Relaxed surfaces of MoRu7 (P-6m2)

Miller indices refer to the conventional cell with roughly a = 5.5 Å, c = 4.3 Å. A slab's termination, or an adsorbate's site, needn't be the most stable one. Unless it was free, the lattice is the bulk crystal's, which may come from another functional.

A (0001) slab with N added as an adsorbate (Mo2NRu14), relaxed in RPBE with the first 8 atoms held:
17
Lattice="5.4955 0 0 -2.7477 4.7592 0 0 0 21.0925" pbc="T T F"
Ru 1.359 0.784 6.144
Ru 4.137 0.784 6.144
Ru 0 3.173 6.14
Ru 2.748 3.19 6.144
Mo 0 0 8.211
Ru -1.35 2.394 8.211
Ru 1.35 2.394 8.211
Ru 0 4.731 8.211
Ru 1.379 0.796 10.369
Ru 4.115 0.799 10.449
Ru 2.75 3.164 10.449
Ru 0.006 3.176 10.463
Ru -1.363 2.386 12.497
Ru 1.365 2.443 12.561
Ru 0.05 4.72 12.561
Mo 2.722 4.744 12.553
N 1.405 0.811 13.627

A (0001) slab with N added as an adsorbate (Mo2NRu14), relaxed in RPBE with the first 8 atoms held:
17
Lattice="5.4955 0 0 -2.7477 4.7592 0 0 0 21.0925" pbc="T T F"
Ru -1.366 2.384 6.11
Ru 1.366 2.384 6.11
Ru 0 4.75 6.11
Mo 0 0 6.165
Ru 1.391 0.803 8.211
Ru 4.104 0.803 8.211
Ru 0 3.173 8.211
Ru 2.748 3.153 8.211
Mo 0.001 0.001 10.386
Ru -1.345 2.396 10.437
Ru 1.348 2.396 10.437
Ru 0.002 4.729 10.437
Ru 1.418 0.819 12.539
Ru 4.083 0.819 12.538
Ru 2.751 3.126 12.538
Ru 0.002 3.174 12.49
N 0.003 0.002 13.578
